Relaxed structures from a DFT study of these cases:
- an O dangling bond (backed by one Si) with F in place of the O near the interface of SiO2 on Si(001) (model 3)
- an O dangling bond (backed by one Si) near the interface of SiO2 on Si(001) (model 3)

They can include metastable forms and reference structures, such as a clean host or a free molecule. Learned potentials proposed many of the starting structures, and made any amorphous part.

A periodic cell (FH5O68Si133), relaxed in r2SCAN:
207
Lattice="10.8886 0 0 0 10.8886 0 0.5359 0.1607 30.0152" pbc="T T T"
O 2.814 8.198 0.146
O 8.315 2.711 0.253
Si 4.398 4.106 0.617
Si 1.658 7.105 0.596
Si 3.936 9.319 0.617
Si 1.288 1.298 0.712
Si 9.144 9.105 0.74
Si 7.247 1.566 0.779
Si 9.421 3.785 0.846
Si 7.454 7.384 0.766
Si 2.82 5.412 1.838
Si 5.578 8.215 1.94
Si 2.835 0.043 1.961
Si 8.315 5.527 1.978
Si 0.093 8.21 1.964
Si 5.671 2.777 2.053
Si 8.303 10.848 2.097
Si 0.043 2.625 2.175
Si 4.228 1.39 3.327
Si 1.491 4.093 3.318
Si 4.221 6.765 3.256
Si 1.459 9.574 3.34
Si 6.976 4.169 3.403
Si 9.716 6.797 3.378
Si 6.843 9.569 3.408
Si 9.633 1.271 3.519
Si 2.854 8.158 4.631
Si 2.856 2.744 4.691
Si 0.165 5.438 4.736
Si 5.554 5.475 4.725
Si 8.281 8.172 4.692
Si 5.534 0.046 4.764
Si 8.292 2.742 4.758
Si 0.148 10.851 4.814
Si 1.505 1.381 6.091
Si 6.916 1.397 6.111
Si 4.208 4.099 6.078
Si 9.682 4.081 6.098
Si 1.522 6.821 6.065
Si 6.93 6.828 6.082
Si 4.176 9.522 6.06
Si 9.633 9.501 6.111
Si 8.299 5.447 7.428
Si 2.862 5.463 7.448
Si 0.132 8.149 7.437
Si 5.56 8.191 7.437
Si 2.841 10.889 7.44
Si 0.14 2.721 7.465
Si 5.563 2.753 7.456
Si 8.287 10.904 7.452
Si 4.201 1.377 8.786
Si 9.653 1.365 8.83
Si 1.506 4.086 8.808
Si 6.945 4.099 8.812
Si 4.221 6.825 8.823
Si 9.668 6.789 8.795
Si 1.473 9.529 8.8
Si 6.912 9.554 8.809
Si 8.288 8.157 10.12
Si 2.871 2.731 10.17
Si 8.29 2.736 10.192
Si 11.025 5.428 10.159
Si 5.596 5.46 10.175
Si 2.841 8.19 10.174
Si 5.547 10.935 10.157
Si 11.017 10.88 10.179
Si 1.516 1.358 11.519
Si 6.879 1.401 11.548
Si 4.245 4.092 11.538
Si 9.676 4.091 11.548
Si 1.5 6.778 11.518
Si 6.962 6.818 11.534
Si 9.623 9.499 11.494
Si 4.19 9.591 11.524
Si 10.959 8.092 12.833
Si 5.58 8.227 12.817
Si 8.217 10.847 12.814
Si 11.058 2.712 12.864
Si 2.907 5.456 12.891
Si 8.322 5.457 12.923
Si 5.564 2.778 12.987
Si 2.85 10.929 12.95
Si 9.601 1.315 14.078
Si 1.429 9.441 14.132
Si 1.562 4.061 14.228
Si 4.28 6.896 14.206
Si 6.97 4.162 14.347
Si 9.663 6.795 14.334
Si 6.888 9.528 14.259
Si 4.204 1.414 14.383
Si 10.884 10.752 15.399
Si 8.378 2.679 15.539
Si 2.815 8.181 15.523
Si 11.102 5.394 15.595
Si 8.261 8.195 15.647
Si 5.766 5.763 15.651
Si 5.583 10.907 15.68
Si 3.05 2.981 15.754
O 1.065 0.873 16.129
Si 10.112 3.648 16.79
Si 7.267 1.152 16.933
Si 4.218 4.636 16.864
Si 1.792 6.568 16.892
Si 4.004 9.636 16.893
Si 9.402 9.756 16.915
O 2.344 2.616 17.25
Si 0.83 2.016 17.252
Si 6.911 7.13 17.256
O 3.014 5.613 17.43
O 8.351 10.912 17.447
H 3.097 10.567 17.623
O 5.009 4.007 18.143
O 6.747 1.992 18.235
H 9.713 4.024 18.159
O 1.075 7.212 18.206
O 9.991 8.998 18.249
Si 5.376 8.531 18.381
O 0.339 1.252 18.592
Si 6.304 3.406 18.886
O 7.551 4.453 18.909
O 9.558 6.431 18.941
Si 10.615 7.671 18.956
Si 7.981 6.02 19.129
O 6.001 9.799 19.247
O 4.753 7.507 19.516
Si 10.911 1.206 20.167
O 5.831 3.128 20.391
O 9.317 1.129 20.497
O 11.037 8.093 20.46
O 7.724 6.317 20.721
Si 5.654 10.373 20.729
O 4.682 0.773 20.754
O 0.635 2.553 20.801
O 0.696 10.737 20.756
O 3.252 2.905 21.038
Si 4.547 7.644 21.124
Si 4.736 2.315 21.244
O 1.574 4.926 21.449
Si 10.934 9.399 21.408
O 7.035 10.848 21.397
O 3.024 7.226 21.468
O 4.896 9.18 21.533
Si 8.594 0.213 21.638
Si 1.801 3.324 21.586
O 9.355 9.674 21.666
O 5.513 6.663 21.958
Si 7.008 6.098 22.167
Si 2.343 6.047 22.343
O 6.988 4.538 22.625
O 5.238 2.488 22.772
O 0.799 9.137 22.803
O 8.768 0.95 23.057
F 1.681 2.893 23.101
O 3.505 5.226 23.103
O 7.698 6.951 23.36
O 1.369 6.673 23.458
Si 6.22 3.484 23.602
Si 0.667 8.032 23.975
O 10.018 7.7 24.237
O 7.24 2.559 24.446
Si 8.116 1.2 24.508
Si 3.942 5.12 24.648
O 5.352 4.338 24.664
Si 8.577 7.195 24.698
O 7.21 10.798 24.925
O 4.118 6.603 25.263
O 1.328 8.59 25.319
O 2.773 4.299 25.379
O 9.349 1.424 25.526
O 8.709 5.791 25.512
O 7.967 8.353 25.665
O 5.454 8.851 25.741
H 2.827 10.563 25.84
Si 6.909 9.554 25.93
O 0.773 2.695 26.143
Si 4.567 7.656 26.405
Si 2.15 9.412 26.444
Si 10.183 2.233 26.644
Si 2.053 3.568 26.605
O 9.364 3.596 26.989
Si 8.979 5.176 26.989
O 3.258 8.369 27.046
O 3.139 2.594 27.308
O 5.318 4.132 27.413
O 6.969 10.177 27.433
O 5.415 6.816 27.514
O 1.636 4.73 27.645
O 1.124 9.951 27.578
O 5.394 1.429 27.73
O 10.203 6.02 27.666
O 7.622 5.355 27.843
O 10.382 1.19 27.877
Si 4.582 2.802 27.997
Si 6.034 5.431 28.093
Si 6.169 0.219 28.49
Si 0.579 5.522 28.56
Si 11.039 10.765 28.581
O 9.922 9.744 29.179
O 1.374 6.733 29.282
H 7.704 7.301 29.349
O 5.108 10.175 29.288
O 7.215 0.918 29.495
O 4.421 3.098 29.586
O 10.881 4.477 29.634
H 2.337 2.396 29.725
O 5.76 5.352 29.697
O 0.957 0.335 29.902

A periodic cell (FH5O68Si133), relaxed in HSE06:
207
Lattice="10.8886 0 0 0 10.8886 0 0.5359 0.1607 30.0152" pbc="T T T"
O 2.823 8.19 0.178
O 8.313 2.712 0.289
Si 4.407 4.112 0.63
Si 1.669 7.097 0.622
Si 3.941 9.312 0.646
Si 1.294 1.287 0.73
Si 7.248 1.564 0.803
Si 7.466 7.383 0.803
Si 9.156 9.108 0.765
Si 9.42 3.782 0.877
Si 2.834 5.413 1.862
Si 2.83 0.029 1.986
Si 8.318 5.524 2.011
Si 0.099 8.203 1.985
Si 5.585 8.211 1.965
Si 5.668 2.774 2.068
Si 8.306 10.846 2.117
Si 0.049 2.617 2.191
Si 4.226 1.386 3.341
Si 1.497 4.088 3.33
Si 4.228 6.764 3.279
Si 6.973 4.164 3.421
Si 9.721 6.795 3.398
Si 1.459 9.565 3.362
Si 6.847 9.568 3.426
Si 9.636 1.268 3.536
Si 2.857 8.153 4.647
Si 2.858 2.74 4.703
Si 0.172 5.434 4.746
Si 5.556 5.472 4.741
Si 8.284 8.17 4.704
Si 5.535 0.045 4.774
Si 8.293 2.74 4.768
Si 0.149 10.847 4.828
Si 1.506 1.378 6.099
Si 6.917 1.395 6.118
Si 4.208 4.096 6.087
Si 9.685 4.078 6.102
Si 1.525 6.816 6.074
Si 6.933 6.826 6.091
Si 4.178 9.52 6.068
Si 9.633 9.498 6.12
Si 8.302 5.444 7.43
Si 0.133 8.146 7.438
Si 5.561 8.189 7.44
Si 2.842 10.886 7.443
Si 0.14 2.719 7.468
Si 5.564 2.751 7.458
Si 2.863 5.46 7.454
Si 8.287 10.902 7.456
Si 4.203 1.375 8.784
Si 9.652 1.363 8.829
Si 1.505 4.084 8.807
Si 6.946 4.097 8.809
Si 4.221 6.823 8.822
Si 9.669 6.787 8.793
Si 1.473 9.526 8.797
Si 6.912 9.553 8.809
Si 8.288 8.155 10.113
Si 2.872 2.729 10.162
Si 8.288 2.733 10.187
Si 11.026 5.428 10.154
Si 5.597 5.458 10.167
Si 2.838 8.188 10.169
Si 5.548 10.934 10.153
Si 11.016 10.878 10.171
Si 1.516 1.355 11.505
Si 6.879 1.399 11.543
Si 4.245 4.09 11.524
Si 9.673 4.091 11.535
Si 1.499 6.778 11.512
Si 6.961 6.817 11.522
Si 9.623 9.497 11.483
Si 4.187 9.591 11.512
Si 11.057 2.71 12.841
Si 10.957 8.095 12.822
Si 5.576 8.224 12.798
Si 8.218 10.842 12.801
Si 2.909 5.454 12.875
Si 8.319 5.456 12.905
Si 2.848 10.927 12.935
Si 5.56 2.777 12.973
Si 9.606 1.315 14.055
Si 1.43 9.444 14.12
Si 1.559 4.058 14.201
Si 4.279 6.895 14.188
Si 6.881 9.523 14.239
Si 6.964 4.163 14.325
Si 9.655 6.795 14.313
Si 4.199 1.411 14.365
Si 10.875 10.75 15.382
Si 8.375 2.677 15.502
Si 2.817 8.178 15.504
Si 11.101 5.393 15.557
Si 5.76 5.761 15.633
Si 8.24 8.181 15.627
Si 3.036 2.978 15.729
Si 5.58 10.902 15.656
O 1.038 0.848 16.157
Si 10.103 3.653 16.745
Si 4.209 4.63 16.837
Si 7.265 1.154 16.898
Si 1.785 6.561 16.862
Si 4.008 9.63 16.875
Si 9.382 9.745 16.876
Si 0.815 2.026 17.24
O 2.329 2.617 17.218
Si 6.9 7.122 17.249
O 3.006 5.608 17.396
O 8.342 10.909 17.405
H 3.1 10.562 17.595
O 5.008 4.006 18.109
H 9.69 4.05 18.102
O 6.746 2.002 18.192
O 1.055 7.198 18.168
O 9.981 8.985 18.2
Si 5.369 8.529 18.377
O 11.21 1.32 18.606
Si 6.297 3.404 18.858
O 7.541 4.451 18.896
O 9.546 6.435 18.933
Si 10.605 7.671 18.922
Si 7.975 6.013 19.124
O 5.988 9.798 19.238
O 4.753 7.511 19.517
Si 10.901 1.235 20.177
O 5.816 3.116 20.356
O 11.04 8.116 20.413
O 9.311 1.154 20.516
O 4.673 0.769 20.744
O 7.724 6.3 20.716
Si 5.647 10.374 20.718
O 0.685 10.754 20.733
O 0.625 2.564 20.84
O 3.244 2.904 21.029
Si 4.555 7.649 21.123
Si 4.728 2.312 21.223
Si 10.927 9.411 21.371
O 7.03 10.85 21.378
O 1.582 4.927 21.475
O 3.038 7.22 21.471
O 4.893 9.186 21.527
Si 8.586 0.212 21.631
Si 1.806 3.326 21.603
O 9.347 9.675 21.623
O 5.533 6.687 21.961
Si 7.018 6.099 22.167
Si 2.348 6.057 22.356
O 6.97 4.543 22.627
O 5.236 2.488 22.745
O 0.783 9.145 22.767
O 8.758 0.907 23.067
F 1.711 2.886 23.114
O 3.503 5.243 23.126
O 7.732 6.936 23.358
O 1.367 6.7 23.452
Si 6.208 3.476 23.59
Si 0.67 8.064 23.958
O 10.028 7.734 24.255
O 7.233 2.548 24.419
Si 8.111 1.196 24.511
O 5.333 4.302 24.665
Si 3.942 5.115 24.665
Si 8.592 7.206 24.703
O 7.205 10.808 24.96
O 4.151 6.591 25.279
O 1.351 8.649 25.277
O 2.764 4.321 25.405
O 9.347 1.447 25.516
O 8.741 5.813 25.528
O 7.959 8.359 25.658
O 5.453 8.85 25.772
H 2.854 10.586 25.889
Si 6.905 9.556 25.952
O 0.779 2.691 26.159
Si 4.567 7.65 26.424
Si 2.154 9.424 26.445
Si 10.183 2.236 26.644
Si 2.054 3.569 26.623
O 9.375 3.605 26.992
Si 8.992 5.184 26.999
O 3.242 8.354 27.036
O 3.151 2.605 27.317
O 5.339 4.127 27.43
O 5.404 6.811 27.541
O 6.961 10.175 27.455
O 1.11 9.94 27.572
O 1.626 4.712 27.675
O 10.211 6.017 27.695
O 5.39 1.428 27.767
O 7.627 5.369 27.837
O 10.371 1.175 27.863
Si 4.588 2.808 28.014
Si 6.043 5.431 28.106
Si 6.17 0.217 28.518
Si 0.581 5.514 28.591
Si 11.039 10.763 28.579
O 9.935 9.747 29.206
O 1.389 6.713 29.314
O 5.117 10.175 29.326
H 7.72 7.288 29.389
O 7.217 0.917 29.52
O 4.415 3.119 29.597
O 10.874 4.484 29.669
O 5.781 5.346 29.711
H 2.38 2.393 29.773
O 0.972 0.353 29.881
